Relaxed structures from a DFT study of interstitial H in amorphous In-Ga-Zn oxide (In:Ga:Zn = 1:1:4)

They can include metastable forms and reference structures, such as a clean host or a free molecule. Learned potentials proposed many of the starting structures, and made any amorphous part.

A periodic cell (Ga12In12O84Zn48), relaxed in r2SCAN:
156
Lattice="12.4251 0 0 0 12.4251 0 0 0 12.4251" pbc="T T T"
Zn 3.806 4.321 0.068
Zn 5.878 9.145 0.174
Zn 5.704 1.653 0.326
O 4.023 0.607 0.356
Zn 10.673 3.317 0.558
O 9.897 10.154 0.589
O 2.3 10.77 0.664
O 5.471 3.588 0.839
Zn 7.405 4.141 0.818
Ga 10.621 8.496 0.789
O 1.914 3.552 0.884
O 11.203 5.149 0.973
O 3.006 5.987 1.003
Ga 1.184 12.297 0.967
In 0.919 5.504 1.075
O 4.277 8.439 1.103
O 12.422 8.551 1.145
O 11.778 12.097 1.247
O 8.899 0.178 1.514
Zn 7.604 7.044 1.467
O 7.181 9.034 1.557
Zn 8.383 10.587 1.629
O 9.589 7.276 1.684
O 10.625 2.397 2.183
Zn 3.4 9.884 2.183
Zn 4.158 0.622 2.348
Ga 10.546 0.605 2.295
O 6.026 1.298 2.293
O 1.74 0.828 2.368
Ga 1.982 2.669 2.495
O 8.06 4.473 2.621
In 4.085 6.863 2.611
Zn 10.758 6.008 2.685
Zn 5.468 3.152 2.825
O 0.381 6.439 2.938
O 6.219 6.772 2.919
Zn 7.541 0.482 3.088
O 3.66 2.409 3.209
In 0.608 8.536 3.244
O 3.859 11.409 3.33
Zn 9.287 3.255 3.384
O 2.765 8.458 3.393
Zn 6.636 8.717 3.424
O 7.791 10.985 3.379
O 0.946 3.679 3.573
O 0.782 10.607 3.593
O 10.711 0.188 4.046
O 11.05 8.884 4.015
Zn 7.145 5.356 4.074
O 3.373 5.691 4.144
Zn 2.01 11.983 4.101
Zn 1.468 5.423 4.297
O 8.108 1.809 4.383
O 9.865 6.13 4.364
O 5.823 3.851 4.587
In 11.461 10.828 4.737
Zn 0.022 2.59 4.837
O 10.603 3.24 4.87
O 8.082 8.606 4.943
O 5.397 9.146 4.879
Zn 5.032 11.149 4.882
Ga 9.819 7.862 4.951
Zn 3.222 2.133 5.085
Ga 8.104 10.536 5.106
O 1.519 1.135 5.153
Zn 9.77 1.42 5.272
In 3.363 8.708 5.444
Zn 6.521 2.173 5.526
Zn 10.842 5.028 5.612
O 6.733 11.684 5.646
In 4.578 5.068 5.819
O 0.298 5.767 5.941
O 6.93 5.911 5.978
O 1.335 8.692 5.986
O 4.768 1.342 6.074
O 9.672 10.666 6.06
O 3.259 10.882 6.079
O 2.899 3.754 6.234
O 4.344 7.106 6.38
In 6.412 7.868 6.55
O 12.417 11.524 6.515
O 10.461 7.83 6.712
Zn 0.02 7.585 6.765
O 0.183 2.891 6.874
Zn 1.511 10.362 6.978
O 10.298 1.192 7.06
In 0.867 0.95 7.196
O 7.371 2.887 7.19
Zn 7.909 4.804 7.229
O 9.847 4.909 7.332
In 1.346 4.623 7.377
Zn 4.093 12.159 7.375
Zn 4.071 2.532 7.541
Zn 6.943 11.475 7.491
Zn 10.7 11.806 7.452
O 7.27 9.509 7.594
Zn 9.246 9.147 7.659
Zn 10.951 3.279 7.836
Zn 8.678 1.759 7.995
O 4.755 4.355 8.018
O 2.765 1.073 8.071
Zn 4 7.111 8.328
O 4.01 9.04 8.493
O 2.448 5.962 8.687
In 10.458 6.417 8.679
O 5.946 7.246 8.67
O 5.409 11.476 8.677
O 8.031 0.097 8.752
Zn 6.251 3.324 8.813
O 12.2 4.737 8.804
O 12.215 7.674 8.843
O 10.306 10.502 8.848
O 1.158 10.414 8.897
O 12.399 0.583 9.114
O 8.912 7.732 9.053
O 5.161 1.856 9.275
O 9.853 2.6 9.328
O 7.483 4.661 9.414
In 5.908 9.421 9.421
Zn 11.904 9.494 9.421
Zn 3.62 4.65 9.638
Zn 2.851 9.8 9.706
Zn 6.23 0.345 9.875
Zn 1.278 6.967 9.935
Ga 9.071 11.501 9.856
Zn 3.4 1.389 9.972
Zn 11.191 1.566 10.239
Ga 0.987 11.899 10.18
O 2.889 11.836 10.327
Zn 8.894 3.842 10.448
In 6.491 6.183 10.442
O 10.251 5.309 10.547
O 7.958 10.257 10.496
Ga 11.991 4.666 10.624
O 2.974 3.159 10.736
Ga 8.603 8.538 10.681
O 2.239 8.365 10.997
O 10.025 0.103 11.119
O 4.491 5.772 11.068
O 6.788 8.141 11.112
O 12.313 10.558 11.177
O 4.923 10.224 11.335
O 11.918 2.994 11.414
O 0.811 5.746 11.396
O 10.145 7.955 11.493
O 6.874 0.79 11.558
O 0.992 0.646 11.729
Zn 1.413 2.539 11.725
Ga 3.747 11.464 11.938
Zn 3.529 7.291 12.019
O 8.82 3.089 12.248
Ga 10.981 11.353 12.208
Zn 8.561 1.153 12.298
O 7.715 5.851 12.303
Zn 9.73 6.094 12.272
Zn 1.13 9.316 12.253

A periodic cell (Ga12HIn12O84Zn48, charge -1), relaxed in r2SCAN:
157
Lattice="12.4251 0 0 0 12.4251 0 0 0 12.4251" pbc="T T T"
Zn 3.997 4.563 0.228
O 3.951 0.79 0.36
Zn 5.702 1.695 0.396
Zn 5.917 9.386 0.396
Zn 10.777 3.299 0.579
Ga 10.82 8.457 0.567
O 2.1 3.723 0.707
O 2.313 10.932 0.702
Ga 1.178 0.05 0.826
O 10.08 10.118 0.757
Zn 7.443 4.075 0.911
O 5.522 3.611 0.965
O 11.34 5.132 0.951
In 1.036 5.732 1.024
O 3.158 6.243 0.953
O 0.153 8.387 1.128
O 11.771 12.331 1.11
O 4.303 8.799 1.341
Zn 7.635 7.084 1.429
O 9.713 7.231 1.373
O 8.924 0.159 1.551
O 7.328 9.052 1.592
Zn 8.595 10.532 1.845
O 10.602 2.463 2.219
Ga 10.559 0.675 2.297
O 1.633 1.009 2.263
Ga 2 2.825 2.333
Zn 4.124 0.73 2.365
O 6.029 1.275 2.359
Zn 3.376 10.13 2.395
Zn 10.912 6.032 2.621
O 8.113 4.537 2.667
In 4.155 7.082 2.663
Zn 5.493 3.165 2.895
O 6.276 6.812 2.874
O 0.512 6.45 2.974
O 3.628 2.541 3.13
Zn 7.521 0.412 3.18
In 0.661 8.547 3.333
Zn 9.312 3.316 3.446
O 0.926 3.749 3.443
Zn 6.7 8.761 3.45
O 2.775 8.587 3.466
O 0.708 10.671 3.518
O 7.895 10.969 3.542
O 3.712 11.666 3.511
O 11.062 8.892 3.907
Zn 1.768 12.19 3.923
O 10.82 0.275 4.034
Zn 7.131 5.427 4.083
O 3.476 5.844 4.131
O 9.978 6.121 4.254
O 8.156 1.832 4.364
Zn 1.599 5.353 4.386
O 5.856 3.918 4.605
In 11.378 10.835 4.683
Zn 0.054 2.649 4.773
O 8.167 8.52 4.847
O 10.64 3.235 4.917
Ga 9.884 7.843 4.867
O 5.488 9.048 4.921
Zn 3.149 2.352 5.019
O 1.5 1.254 5.102
Zn 4.765 11.816 5.215
Zn 9.794 1.402 5.281
Ga 7.968 10.444 5.325
Zn 6.594 2.243 5.482
In 3.467 8.733 5.471
Zn 10.891 5.052 5.585
O 4.764 1.4 5.703
O 6.664 11.811 5.711
In 4.558 5.086 5.844
O 1.35 8.677 5.863
O 2.689 4.012 5.952
O 0.319 5.723 5.984
O 6.946 5.912 6.032
O 9.715 10.711 6.033
O 3.295 10.745 6.254
O 12.416 11.574 6.438
O 4.378 7.121 6.508
O 10.582 7.803 6.598
In 6.477 7.884 6.554
Zn 0.131 7.544 6.748
O 0.201 2.86 6.916
Zn 1.37 10.305 6.901
In 0.934 0.94 7.15
O 10.224 1.195 7.097
O 7.497 9.63 7.171
O 7.311 2.84 7.251
Zn 7.887 4.765 7.278
O 9.83 4.857 7.275
Zn 4.326 2.053 7.455
In 1.354 4.574 7.47
Zn 9.419 9.175 7.519
Zn 6.861 11.486 7.548
Zn 10.76 11.826 7.497
Zn 10.898 3.198 7.755
O 4.645 4.035 7.805
O 2.863 0.707 7.921
Zn 3.802 11.329 8.032
Zn 8.614 1.71 8.071
Zn 4.061 7.199 8.414
In 10.572 6.369 8.543
O 2.53 5.996 8.686
O 3.952 9.162 8.661
O 7.965 0.062 8.846
O 12.131 4.765 8.812
O 6.048 7.447 8.783
O 12.326 7.644 8.774
O 9.065 7.731 8.844
Zn 6.158 3.334 8.881
O 1.006 10.374 8.862
O 10.309 10.506 8.866
O 5.513 11.331 8.891
O 12.352 0.557 9.05
O 5.108 1.764 9.31
O 9.819 2.625 9.342
O 7.407 4.693 9.421
Zn 3.596 4.469 9.487
Zn 11.795 9.357 9.637
Zn 2.522 9.602 9.748
Zn 3.23 1.338 9.79
In 5.8 9.409 9.797
O 2.366 3.038 9.913
Zn 1.319 6.915 9.943
Ga 8.988 11.374 9.86
Zn 6.209 0.309 10.035
Ga 0.953 11.903 10.137
Zn 11.166 1.56 10.201
O 2.884 11.707 10.28
Zn 8.851 3.878 10.441
O 7.913 9.995 10.409
Ga 8.922 8.406 10.522
Ga 11.926 4.69 10.638
O 10.203 5.419 10.575
In 6.432 6.207 10.573
O 4.607 5.214 10.925
O 9.948 0.023 11.1
O 2.201 8.332 11.131
O 10.688 8.45 11.122
O 12.416 10.675 11.278
O 11.883 2.996 11.388
O 0.813 5.723 11.364
O 5.542 7.965 11.406
H 8.032 7.614 11.483
O 1.139 0.78 11.578
O 6.925 1.053 11.566
Zn 1.453 2.725 11.566
O 5.224 10.677 11.59
Ga 3.731 11.61 11.965
Zn 3.761 7.635 12.108
Ga 10.963 11.364 12.218
O 8.896 3.145 12.271
Zn 8.614 1.186 12.354
O 7.624 5.766 12.373
Zn 9.663 5.879 12.365
Zn 1.206 9.442 12.385

A periodic cell (Ga12HIn12O84Zn48, charge -1), relaxed in HSE06:
157
Lattice="12.4251 0 0 0 12.4251 0 0 0 12.4251" pbc="T T T"
Zn 4.022 4.561 0.22
O 3.951 0.774 0.375
Zn 5.7 1.683 0.406
Zn 5.883 9.362 0.41
Zn 10.758 3.309 0.575
Ga 10.79 8.492 0.555
O 2.099 3.702 0.715
O 10.022 10.137 0.708
O 2.304 10.931 0.71
Ga 1.165 0.035 0.842
Zn 7.45 4.093 0.912
O 11.341 5.134 0.934
O 5.534 3.602 0.965
In 1.053 5.658 1.017
O 3.164 6.219 0.964
O 0.103 8.483 1.142
O 11.763 12.3 1.126
Zn 7.628 7.093 1.417
O 9.714 7.245 1.356
O 4.274 8.783 1.362
O 8.922 0.174 1.551
O 7.308 9.053 1.593
Zn 8.559 10.549 1.829
O 10.602 2.455 2.21
Ga 10.556 0.672 2.296
O 1.61 1.008 2.268
Ga 2.004 2.809 2.339
Zn 4.142 0.721 2.374
O 6.035 1.277 2.369
Zn 3.352 10.122 2.416
Zn 10.935 6.07 2.59
O 8.093 4.519 2.685
In 4.138 7.077 2.671
Zn 5.492 3.158 2.898
O 0.534 6.469 2.914
O 6.254 6.807 2.856
O 3.627 2.527 3.129
Zn 7.533 0.426 3.189
In 0.654 8.566 3.278
Zn 9.314 3.306 3.444
O 0.945 3.759 3.437
O 2.756 8.578 3.485
Zn 6.703 8.735 3.456
O 0.727 10.672 3.545
O 7.889 10.981 3.537
O 3.717 11.664 3.517
O 11.097 8.902 3.923
Zn 1.78 12.204 3.929
O 10.81 0.255 4.025
Zn 7.102 5.436 4.08
O 3.471 5.861 4.147
O 10.013 6.142 4.229
O 8.159 1.839 4.382
Zn 1.594 5.378 4.365
O 5.829 3.935 4.613
In 11.399 10.841 4.689
Zn 0.078 2.676 4.786
O 8.193 8.532 4.813
O 10.656 3.242 4.914
Ga 9.901 7.853 4.855
O 5.482 9 4.927
Zn 3.158 2.354 5.019
O 1.505 1.262 5.117
Zn 4.772 11.822 5.227
Zn 9.817 1.408 5.269
Ga 7.981 10.436 5.309
Zn 6.598 2.277 5.493
In 3.467 8.726 5.48
Zn 10.882 5.068 5.574
O 4.776 1.409 5.71
O 6.667 11.776 5.724
In 4.536 5.089 5.853
O 1.392 8.674 5.929
O 2.694 4.006 5.969
O 0.327 5.727 5.969
O 6.964 5.93 6.034
O 9.728 10.704 6.016
O 3.324 10.735 6.267
O 0.006 11.586 6.442
O 4.376 7.111 6.519
O 10.59 7.798 6.584
In 6.463 7.876 6.563
Zn 0.133 7.547 6.743
O 0.214 2.864 6.929
Zn 1.388 10.318 6.914
O 10.225 1.195 7.091
O 7.515 9.596 7.142
In 0.941 0.949 7.158
O 7.327 2.859 7.258
Zn 7.902 4.786 7.288
O 9.848 4.871 7.275
Zn 4.328 2.056 7.459
In 1.346 4.591 7.451
Zn 9.428 9.161 7.505
Zn 10.755 11.82 7.472
Zn 6.875 11.431 7.557
Zn 10.9 3.201 7.744
O 4.642 4.04 7.803
O 2.864 0.705 7.92
Zn 3.812 11.325 8.046
Zn 8.62 1.704 8.065
Zn 4.053 7.209 8.418
In 10.587 6.368 8.548
O 2.525 5.985 8.685
O 3.942 9.161 8.695
O 7.973 0.053 8.836
O 12.148 4.776 8.814
O 6.045 7.464 8.796
O 12.32 7.642 8.779
O 9.085 7.72 8.836
Zn 6.159 3.355 8.864
O 1.007 10.386 8.875
O 10.301 10.51 8.855
O 5.524 11.31 8.9
O 12.374 0.576 9.055
O 5.123 1.768 9.302
O 9.823 2.631 9.331
O 7.407 4.707 9.428
Zn 3.584 4.463 9.489
Zn 11.786 9.362 9.63
Zn 3.248 1.331 9.785
In 5.778 9.403 9.826
Zn 2.509 9.607 9.769
O 2.389 3.02 9.947
Zn 1.309 6.898 9.944
Ga 8.988 11.369 9.856
Zn 6.228 0.321 10.008
Ga 0.947 11.908 10.143
Zn 11.162 1.562 10.194
O 2.876 11.718 10.295
Zn 8.862 3.888 10.431
O 7.909 9.991 10.389
Ga 8.916 8.408 10.499
Ga 11.932 4.682 10.635
O 10.217 5.418 10.566
In 6.426 6.211 10.571
O 4.626 5.195 10.912
O 9.946 0.024 11.089
O 2.183 8.326 11.139
O 10.673 8.449 11.117
O 12.398 10.683 11.272
O 11.88 2.995 11.385
O 0.816 5.706 11.371
O 5.523 7.947 11.415
H 8.02 7.608 11.46
O 1.121 0.764 11.6
O 6.91 1.002 11.584
Zn 1.444 2.702 11.571
O 5.186 10.646 11.602
Ga 3.718 11.607 11.975
Zn 3.738 7.633 12.126
Ga 10.952 11.373 12.214
Zn 8.604 1.184 12.344
O 8.887 3.143 12.259
Zn 9.669 5.905 12.344
O 7.63 5.777 12.364
Zn 1.188 9.454 12.371

A periodic cell (Ga12HIn12O84Zn48, charge +1), relaxed in r2SCAN:
157
Lattice="12.4251 0 0 0 12.4251 0 0 0 12.4251" pbc="T T T"
Zn 5.756 1.598 0.322
Zn 5.928 9.395 0.269
O 4.049 0.609 0.372
Zn 3.945 4.445 0.352
Zn 10.695 3.359 0.472
O 9.702 10.204 0.454
O 2.265 10.82 0.56
O 2.142 3.522 0.718
Ga 10.549 8.607 0.807
Ga 1.143 12.353 0.819
O 5.571 3.526 0.878
Zn 7.527 3.987 0.858
O 11.207 5.199 0.992
O 4.315 8.482 1.057
O 11.742 12.113 1.115
In 0.93 5.428 1.167
O 3.008 6.021 1.202
Zn 7.591 6.982 1.23
O 12.317 8.695 1.216
O 9.037 0.385 1.486
O 9.5 7.359 1.647
Zn 8.444 10.887 1.75
O 6.793 9.997 1.855
O 10.812 2.541 2.14
Zn 3.314 9.919 2.079
O 1.566 0.91 2.249
Zn 4.354 0.51 2.349
Ga 10.714 0.751 2.261
O 6.174 1.247 2.318
Ga 2.123 2.653 2.369
O 8.147 4.487 2.616
Zn 10.713 6.096 2.67
O 6.313 6.835 2.732
In 4.121 7.045 2.675
Zn 5.549 3.089 2.835
O 0.315 6.495 2.968
Zn 7.785 0.644 3.118
O 3.751 2.298 3.161
Zn 6.675 8.743 3.227
Zn 9.499 3.397 3.341
O 2.632 8.534 3.269
In 0.495 8.613 3.319
O 3.695 11.422 3.276
O 1.143 3.809 3.383
O 0.591 10.682 3.588
O 8.766 11.379 3.629
Zn 1.809 12.086 3.884
O 11.102 0.536 4.033
Zn 7.21 5.432 3.997
O 10.905 8.973 3.995
Zn 1.453 5.525 4.305
O 8.268 1.998 4.408
O 3.337 6.152 4.447
O 9.824 6.173 4.368
O 5.781 4.045 4.492
O 5.189 8.842 4.551
In 11.205 10.98 4.631
Zn 0.186 2.664 4.685
O 10.795 3.382 4.811
O 8.021 8.707 4.821
Zn 4.756 10.832 4.788
Ga 9.765 7.905 4.939
O 1.638 1.212 5.043
Zn 3.405 2.058 5.07
Ga 8.127 10.622 5.136
Zn 9.963 1.588 5.25
In 3.18 8.338 5.366
Zn 6.734 2.567 5.453
Zn 10.891 5.122 5.63
O 6.486 11.278 5.555
O 1.132 8.553 5.792
O 6.954 5.967 5.935
In 4.609 5.132 5.953
O 0.372 5.713 5.999
O 3.177 10.504 6.012
O 5.155 1.504 6.05
In 6.363 7.96 6.111
O 3.018 3.678 6.235
O 9.623 10.699 6.205
O 12.364 11.571 6.406
O 4.457 7.186 6.64
O 10.382 7.818 6.716
Zn 1.295 10.248 6.747
O 0.267 2.881 6.827
Zn 12.385 7.483 6.822
Zn 6.184 0.075 6.994
In 0.935 0.934 7.062
O 10.316 1.276 7.059
O 7.41 3.038 7.243
Zn 7.947 4.94 7.276
O 9.881 4.96 7.336
In 1.454 4.548 7.446
Zn 4.177 2.464 7.513
Zn 10.794 11.913 7.546
Zn 9.385 9.257 7.628
O 7.242 9.037 7.67
Zn 3.668 11.318 7.743
O 2.883 0.761 7.796
Zn 11.028 3.302 7.803
Zn 8.71 1.84 8
O 4.767 4.444 8.036
H 7.579 8.311 8.285
Zn 4.023 7.316 8.524
O 3.911 9.355 8.462
O 5.433 11.621 8.539
O 7.907 0.194 8.603
O 2.489 6.071 8.71
In 10.386 6.449 8.729
O 12.255 4.754 8.781
O 1.077 10.356 8.784
Zn 6.249 3.474 8.852
O 12.16 7.663 8.858
O 10.259 10.548 8.882
O 12.352 0.544 8.988
O 8.822 7.777 9.161
O 5.122 1.977 9.28
O 9.882 2.694 9.316
O 7.46 4.847 9.432
In 5.824 9.727 9.426
O 5.645 7.621 9.526
Zn 11.827 9.471 9.469
Zn 3.275 1.326 9.678
Zn 3.602 4.669 9.679
Ga 8.88 11.536 9.71
Zn 6.249 0.487 9.788
Zn 2.618 9.615 9.769
O 2.514 3.078 9.997
Zn 1.211 6.891 9.965
Ga 0.937 11.873 10.077
Zn 11.194 1.574 10.171
O 2.86 11.799 10.21
O 7.806 10.2 10.335
Zn 8.876 3.934 10.429
O 10.317 5.33 10.542
Ga 12.047 4.629 10.589
In 6.502 6.238 10.752
Ga 8.625 8.598 10.838
O 9.937 0.084 10.975
O 2.152 8.296 11.088
O 12.274 10.574 11.136
O 4.453 5.631 11.238
O 4.943 10.306 11.321
O 11.939 2.971 11.384
O 6.883 0.737 11.519
O 0.847 5.679 11.456
O 10.271 8.027 11.468
O 1.016 0.673 11.577
Zn 1.486 2.579 11.55
O 7.194 8.056 11.938
Ga 3.715 11.531 11.854
Zn 3.521 7.272 12.091
Ga 10.878 11.369 12.112
Zn 8.598 1.137 12.183
O 8.881 3.042 12.176
O 7.869 5.6 12.248
Zn 9.853 6.151 12.247
Zn 1.042 9.34 12.299

A periodic cell (Ga12HIn12O84Zn48, charge +1), relaxed in HSE06:
157
Lattice="12.4251 0 0 0 12.4251 0 0 0 12.4251" pbc="T T T"
Zn 5.747 1.59 0.333
Zn 3.945 4.448 0.349
Zn 5.917 9.374 0.258
O 4.048 0.594 0.371
Zn 10.7 3.359 0.488
O 9.721 10.215 0.457
O 2.259 10.822 0.566
O 2.119 3.541 0.745
Ga 10.545 8.613 0.788
Ga 1.143 12.358 0.821
O 5.566 3.528 0.88
Zn 7.528 3.997 0.858
O 11.223 5.202 0.98
In 0.936 5.446 1.136
O 4.3 8.483 1.062
O 11.742 12.134 1.107
O 3.01 6.024 1.198
Zn 7.592 6.994 1.217
O 12.31 8.699 1.205
O 9.024 0.38 1.48
O 9.506 7.363 1.63
Zn 8.437 10.881 1.738
O 6.813 9.946 1.829
Zn 3.311 9.925 2.093
O 1.58 0.912 2.245
O 10.787 2.528 2.151
Zn 4.33 0.522 2.35
Ga 10.692 0.741 2.26
O 6.154 1.248 2.324
Ga 2.105 2.661 2.386
O 8.123 4.467 2.631
Zn 10.74 6.124 2.651
O 6.293 6.84 2.715
In 4.11 7.048 2.666
Zn 5.534 3.087 2.836
O 0.345 6.506 2.934
Zn 7.765 0.645 3.121
O 3.735 2.304 3.167
Zn 6.668 8.741 3.236
O 2.633 8.532 3.277
In 0.502 8.618 3.29
O 3.705 11.424 3.288
Zn 9.477 3.377 3.359
O 1.147 3.8 3.425
O 0.609 10.672 3.598
O 8.701 11.376 3.612
Zn 1.814 12.093 3.885
O 11.061 0.487 4.024
Zn 7.166 5.433 3.98
O 10.929 8.977 3.998
Zn 1.46 5.536 4.292
O 8.256 1.986 4.42
O 3.348 6.158 4.436
O 9.866 6.192 4.351
O 5.757 4.044 4.505
O 5.195 8.843 4.565
In 11.241 10.964 4.646
Zn 0.192 2.689 4.73
O 10.785 3.371 4.832
O 8.029 8.703 4.821
Zn 4.76 10.831 4.806
Ga 9.776 7.914 4.931
O 1.637 1.205 5.062
Zn 3.395 2.074 5.076
Ga 8.127 10.618 5.13
Zn 9.962 1.57 5.245
In 3.188 8.341 5.363
Zn 6.728 2.577 5.465
Zn 10.882 5.124 5.624
O 6.493 11.268 5.575
O 1.158 8.545 5.811
O 6.96 5.972 5.927
In 4.595 5.133 5.954
O 0.376 5.709 5.992
O 3.193 10.493 6.034
O 5.154 1.502 6.061
In 6.367 7.95 6.103
O 3.012 3.691 6.249
O 9.634 10.69 6.18
O 12.38 11.571 6.412
O 4.462 7.182 6.624
O 10.39 7.826 6.702
O 0.279 2.877 6.847
Zn 12.384 7.48 6.809
Zn 1.309 10.241 6.753
Zn 6.188 0.068 7.005
In 0.941 0.933 7.075
O 10.313 1.27 7.058
O 7.428 3.045 7.245
Zn 7.957 4.945 7.273
O 9.892 4.984 7.344
In 1.447 4.56 7.435
Zn 4.179 2.461 7.516
Zn 10.792 11.906 7.525
Zn 9.376 9.252 7.616
O 7.237 9.016 7.658
O 2.876 0.761 7.813
Zn 11.034 3.316 7.806
Zn 3.675 11.318 7.763
Zn 8.723 1.839 8.006
O 4.766 4.445 8.025
H 7.57 8.302 8.275
Zn 4.038 7.314 8.51
O 3.912 9.346 8.482
O 7.913 0.197 8.614
O 5.443 11.607 8.551
O 2.494 6.064 8.699
In 10.391 6.46 8.735
Zn 6.251 3.479 8.83
O 12.274 4.752 8.786
O 1.08 10.363 8.79
O 12.152 7.665 8.853
O 10.251 10.55 8.867
O 12.365 0.552 8.993
O 8.83 7.775 9.144
O 5.131 1.974 9.272
O 9.892 2.702 9.314
O 7.453 4.844 9.447
In 5.816 9.718 9.431
O 5.657 7.618 9.524
Zn 11.828 9.485 9.454
Zn 3.288 1.326 9.688
Zn 3.599 4.667 9.675
Ga 8.881 11.53 9.71
Zn 6.257 0.492 9.79
Zn 2.617 9.623 9.778
Zn 1.21 6.886 9.949
O 2.547 3.071 10.048
Ga 0.94 11.88 10.081
Zn 11.194 1.575 10.171
O 2.855 11.792 10.221
O 7.805 10.191 10.318
Zn 8.887 3.942 10.431
O 10.325 5.34 10.533
Ga 12.043 4.627 10.586
In 6.496 6.23 10.747
Ga 8.611 8.587 10.816
O 9.936 0.078 10.97
O 2.143 8.292 11.084
O 12.274 10.584 11.133
O 4.458 5.636 11.235
O 4.935 10.301 11.32
O 11.938 2.976 11.386
O 0.842 5.679 11.444
O 6.881 0.751 11.523
O 10.251 8.032 11.461
O 1.028 0.674 11.582
Zn 1.481 2.586 11.57
O 7.186 8.043 11.911
Ga 3.709 11.521 11.859
Zn 3.516 7.274 12.088
Ga 10.883 11.379 12.112
Zn 8.597 1.144 12.18
O 8.887 3.049 12.178
O 7.863 5.605 12.245
Zn 9.851 6.152 12.242
Zn 1.039 9.349 12.291

A periodic cell (Ga12HIn12O84Zn48, charge +1), relaxed in r2SCAN:
157
Lattice="12.4251 0 0 0 12.4251 0 0 0 12.4251" pbc="T T T"
Zn 5.745 1.624 0.314
Zn 3.947 4.454 0.328
Zn 5.921 9.363 0.339
O 9.658 10.13 0.348
O 4.066 0.601 0.418
Zn 10.694 3.34 0.53
O 2.196 3.502 0.563
O 2.269 10.823 0.589
O 5.582 3.578 0.821
Zn 7.517 4.056 0.814
Ga 1.107 12.311 0.845
Ga 10.629 8.602 0.924
O 11.196 5.165 1.093
O 4.273 8.502 1.062
O 3.018 5.994 1.232
O 11.712 11.998 1.178
In 0.927 5.347 1.282
Zn 7.648 6.997 1.257
O 9.01 0.347 1.439
O 12.366 8.795 1.35
Zn 8.414 10.855 1.686
O 9.545 7.401 1.76
O 6.747 10.039 1.931
Zn 3.312 9.992 2.137
O 1.494 0.94 2.235
O 10.839 2.463 2.181
Ga 2.162 2.647 2.195
Ga 10.653 0.664 2.271
O 6.205 1.312 2.303
Zn 4.404 0.568 2.417
O 8.127 4.507 2.593
O 6.34 6.883 2.727
In 4.145 7.076 2.66
Zn 5.57 3.165 2.812
Zn 10.77 6.132 2.772
Zn 7.783 0.616 3.108
O 3.742 2.399 3.051
O 1.081 3.846 3.088
O 0.362 6.491 3.058
Zn 9.44 3.384 3.328
O 2.695 8.603 3.309
Zn 6.659 8.759 3.303
O 3.715 11.495 3.339
In 0.572 8.596 3.453
O 8.909 11.351 3.536
O 0.644 10.7 3.654
Zn 1.835 12.146 3.909
O 11.134 0.561 4.042
Zn 7.255 5.493 4.017
Zn 12.414 2.457 4.134
O 10.986 8.931 4.158
O 8.248 1.978 4.391
Zn 1.537 5.37 4.402
O 9.79 6.158 4.429
O 3.392 6.278 4.419
O 5.817 4.126 4.462
O 5.268 8.941 4.693
In 11.254 10.983 4.671
O 10.793 3.35 4.757
O 8.057 8.706 4.841
Zn 4.821 10.956 4.866
O 1.506 1.339 4.965
Zn 3.202 2.358 4.977
Ga 9.771 7.881 5.038
Ga 8.223 10.605 5.029
Zn 9.929 1.591 5.273
Zn 6.612 2.446 5.379
In 3.27 8.352 5.396
O 6.639 11.443 5.449
Zn 10.893 5.054 5.636
O 4.877 1.624 5.666
O 2.644 4.109 5.781
O 1.197 8.563 5.837
In 4.549 5.123 5.879
O 0.257 5.794 5.998
O 7.037 6.027 5.959
O 3.252 10.497 6.071
O 9.628 10.7 6.214
In 6.435 8.006 6.253
O 12.397 11.581 6.429
O 4.533 7.141 6.694
Zn 12.35 7.553 6.829
Zn 1.355 10.28 6.758
O 10.272 7.821 6.859
In 0.908 0.989 7.022
O 10.28 1.218 7.06
O 0.232 2.899 7.067
O 7.325 2.965 7.174
Zn 7.971 4.837 7.163
Zn 6.866 11.426 7.329
Zn 4.394 2.03 7.416
In 1.345 4.618 7.4
O 9.881 4.905 7.354
Zn 10.787 11.851 7.543
O 7.154 9.374 7.665
O 2.868 0.677 7.766
O 4.543 4.157 7.833
Zn 9.137 9.178 7.769
Zn 3.774 11.292 7.764
Zn 8.648 1.799 7.928
Zn 10.989 3.288 7.896
Zn 3.981 7.281 8.533
O 3.977 9.264 8.546
O 7.963 0.09 8.6
O 2.44 6.065 8.674
In 10.407 6.427 8.74
O 5.472 11.508 8.657
Zn 6.144 3.501 8.755
O 1.111 10.351 8.793
O 12.214 4.887 8.851
O 12.156 7.677 8.861
O 10.234 10.466 8.895
O 12.329 0.496 8.985
O 5.113 1.923 9.265
O 9.809 2.591 9.318
O 7.479 4.744 9.341
Zn 11.855 9.471 9.446
Zn 3.431 4.511 9.483
O 8.775 7.676 9.456
Zn 3.243 1.288 9.641
In 5.874 9.572 9.551
Zn 6.245 0.454 9.785
O 5.522 7.427 9.799
Zn 2.643 9.63 9.787
Ga 8.952 11.527 9.767
O 2.401 2.973 9.933
Zn 1.173 6.852 9.98
Ga 0.934 11.855 10.075
Zn 11.212 1.559 10.155
O 2.86 11.796 10.255
Zn 8.88 3.856 10.432
In 7.238 6.506 10.444
O 7.857 10.231 10.419
Ga 12.02 4.653 10.649
O 10.261 5.298 10.569
H 4.753 6.189 10.707
O 9.966 0.089 11.008
O 4.045 5.62 11.097
O 2.074 8.318 11.082
Ga 8.83 8.799 11.095
O 12.269 10.548 11.137
O 11.893 2.97 11.392
O 4.957 10.285 11.377
O 6.885 0.8 11.49
Zn 1.426 2.517 11.507
O 0.782 5.717 11.547
O 0.924 0.626 11.602
O 10.438 7.993 11.581
Ga 3.734 11.528 11.892
O 7.33 8.159 12.034
Ga 10.892 11.344 12.115
Zn 8.594 1.158 12.167
O 8.888 3.051 12.215
O 7.972 5.663 12.23
Zn 3.302 7.33 12.201
Zn 9.957 6.144 12.311
Zn 1.014 9.349 12.333
